Relaxed surfaces of MgSiO3 (Cmcm)

Miller indices refer to the conventional cell with roughly a = 2.7 Å, b = 9.2 Å, c = 6.7 Å. A slab's termination, or an adsorbate's site, needn't be the most stable one. Unless it was free, the lattice is the bulk crystal's, which may come from another functional.

A (112) slab (12 Mg, 36 O and 12 Si atoms), relaxed in r2SCAN:
60
Lattice="4.7406 0 0 1.5203 8.4155 0 0 0 26.835" pbc="T T F"
O 5.206 4.327 7.064
O 0.714 1.014 7.206
O 3.054 1.465 7.399
Mg 1.695 2.857 7.536
Mg 3.589 8.229 7.7
Si 4.317 4.907 8.221
O 3.605 6.37 8.205
Si 4.309 1.114 8.28
O 3.006 3.999 8.767
O 5.757 8.019 9.162
O 4.623 2.238 9.428
O 2.02 0.399 9.615
O 5.153 4.636 9.685
Mg 2.211 6.401 9.767
Si 3.804 3.627 10.28
Si 4.63 8.047 10.537
Mg 0.967 1.489 10.856
O 2.478 2.753 10.974
O 3.192 5.123 11.116
O 5.343 6.623 11.29
O 3.896 0.722 11.534
O 3.182 7.499 11.483
O 4.664 3.032 11.824
Mg 1.42 4.538 11.797
Si 3.205 2.17 12.444
Si 3.933 6.267 12.387
O 1.745 1.216 12.941
Mg 1.734 8.043 12.865
O 2.546 3.573 13.286
O 4.692 5.045 13.373
O 2.509 6.023 13.462
O 4.655 7.494 13.549
O 3.936 1.436 13.894
Mg 0.726 3.024 13.971
Si 2.475 0.482 14.391
Si 3.267 4.801 14.448
Mg 5.78 6.529 15.038
O 2.537 8.035 15.011
O 1.784 1.93 15.301
O 4.019 3.568 15.352
O 1.858 4.444 15.545
O 4.008 5.944 15.719
O 4.723 8.315 15.861
Mg 4.713 1.163 15.979
Si 2.571 3.021 16.298
Si 3.396 7.44 16.555
Mg 4.989 4.667 17.068
O 3.661 2.252 17.22
O 2.048 6.432 17.151
O 1.058 0.413 17.407
O 1.444 3.048 17.673
O 4.195 7.068 18.068
Si 1.371 1.538 18.555
O 3.596 4.697 18.63
Si 2.883 6.16 18.614
Mg 3.612 2.838 19.135
Mg 5.506 8.21 19.299
O 2.626 1.187 19.436
O 4.966 1.638 19.629
O 1.994 6.74 19.771

A (132) slab (12 Mg, 36 O and 12 Si atoms), relaxed in r2SCAN with the first 23 atoms held:
60
Lattice="6.0735 0 0 -2.5135 7.7756 0 0 0 24.5612" pbc="T T F"
O 1.229 0.93 10.517
Mg 3.257 0.929 10.52
O -1.811 6.278 10.601
O 5.059 2.137 11.019
Si 0.734 2.581 11.002
O 2.482 3.025 10.984
Si 2.514 6.469 11.002
O 0.765 6.66 11.403
O 0.238 4.233 11.486
Mg 4.284 4.234 11.484
Mg -1.037 7.665 12.24
O 3.009 7.667 12.237
O 2.482 5.239 12.321
O 3.279 1.099 12.74
Si 5.027 1.543 12.722
O 0.702 1.987 12.705
Si 0.734 5.43 12.722
O -1.015 5.622 13.123
Mg 2.504 3.195 13.204
O 4.532 3.194 13.207
O 0.702 4.2 14.041
O 1.229 6.628 13.958
Mg 3.257 6.626 13.96
O 3.578 0.167 6.825
O -0.87 4.014 6.938
O 2.469 4.259 7.599
Si 4.051 4.713 7.735
Si 2.511 0.728 7.834
O 0.856 0.922 7.904
O 3.912 6.326 7.929
Mg 1.909 6.479 7.898
Mg -0.531 2.43 8.041
O 3.124 1.999 8.685
O -0.083 7.214 8.964
O 0.775 3.182 9.333
Si 2.442 3.632 9.272
O 4.214 4.087 9.308
Si -1.835 7.51 9.289
O 2.548 7.66 9.621
O 2.005 5.305 9.742
Mg 0.02 5.354 9.888
O 5.004 1.01 14.345
Si -0.936 4.176 14.365
Si 3.332 0.435 14.464
O 1.578 0.095 14.582
Mg 0.764 1.946 14.963
O 2.605 2.511 15.092
O 3.702 4.706 15.067
O -0.565 3.164 15.632
O 3.229 6.873 16.027
O 3.403 0.348 16.127
Si 2.943 3.678 16.229
Mg 1.441 6.269 16.323
Si -1.364 7.443 16.317
Mg 4.835 1.532 16.67
O 1.635 4.409 16.84
O 0.753 1.134 16.906
O -0.499 6.188 16.923
Mg -0.374 4.268 17.215
O 3.927 3.231 17.453

A (001) slab (8 Mg, 24 O and 8 Si atoms), relaxed in r2SCAN:
40
Lattice="4.7406 0 0 -1.5203 5.1495 0 0 0 27.6323" pbc="T T F"
O 2.003 5.006 6.486
Mg 2.126 0.537 7.659
Si 2.843 4.824 7.793
O -0.535 3.881 7.878
O 0.34 1.257 8.017
Si -0.479 2.478 8.782
O 2.753 2.002 8.893
O 1.84 4.591 8.992
O 0.153 2.705 10.309
O 0.957 0.139 10.587
Mg 1.906 1.806 10.608
Mg 1.142 4.404 10.693
O 3.51 0.923 11.741
O 2.768 3.441 11.722
Si -1.25 5.091 12.065
Si -0.553 2.49 12.21
O 0.933 1.603 12.55
O 0.211 4.046 12.554
Mg 2.488 0.591 13.834
Mg 1.728 3.166 13.798
O 2.795 4.88 13.773
O 3.555 2.305 13.86
O 0.971 1.471 15.078
O 0.173 4.178 15.082
Si -1.314 5.065 15.422
Si -0.49 2.516 15.567
O 3.528 0.866 15.911
O 2.75 3.497 15.891
Mg 1.902 1.829 16.939
O 0.197 2.713 17.045
Mg 1.146 4.381 17.024
O 0.913 0.13 17.324
O 2.601 2.017 18.64
O 1.992 4.577 18.74
Si -1.239 5.053 18.851
O -0.42 3.831 19.615
O 0.225 1.306 19.755
Si 3.603 2.249 19.839
Mg 1.365 3.111 19.974
O 2.763 2.431 21.146

A (111) slab (10 Mg, 30 O and 10 Si atoms), relaxed in r2SCAN with the first 20 atoms held:
50
Lattice="4.7406 0 0 0.7601 7.1368 0 0 0 26.5833" pbc="T T F"
O 4.7 5.043 11.03
O 3.855 2.731 11.368
O 1.74 1.245 11.625
Si 3.22 4.35 11.794
O 3.94 0.319 11.963
O 2.586 5.97 12.219
O 1.74 3.657 12.558
Si 2.46 0.317 12.994
Mg 4.933 2.111 12.97
Mg 0.748 5.661 13.018
O 3.94 4.115 13.431
O 3.095 1.802 13.769
O 0.98 0.316 14.026
Si 2.46 3.421 14.195
O 3.94 6.526 14.364
O 1.826 5.041 14.621
O 0.98 2.728 14.959
Mg 4.173 1.182 15.372
Mg 4.728 4.732 15.42
Si 2.46 6.525 15.396
O 4.878 1.493 7.089
O 3.183 5.539 7.768
Mg 1.411 0.208 7.892
Mg 1.806 4.263 8.154
Si 4.147 2.189 8.289
O 2.533 2.303 8.42
O 4.746 3.686 8.753
O 0.813 6.011 8.763
Si 4.056 5.45 9.178
O 4.631 1.324 9.669
O 3.344 7.048 9.735
O 2.527 4.527 10.179
Mg 1.577 6.509 10.533
Mg 0.901 3.247 10.566
Si 3.268 1.182 10.7
O 3.198 3.204 15.772
O 2.361 0.858 16.192
O 0.914 6.562 16.364
Si 1.804 2.529 16.554
O 3.068 5.64 16.81
O 1.135 4.079 17.141
O 0.345 1.809 17.323
Si 1.528 5.681 17.694
Mg 3.287 0.004 17.846
O 2.572 2.258 18.216
Mg 4.349 3.612 18.574
O 4.984 5.602 18.725
O 2.264 7.023 18.726
Si 1.171 1.5 18.776
O 0.36 2.29 19.846
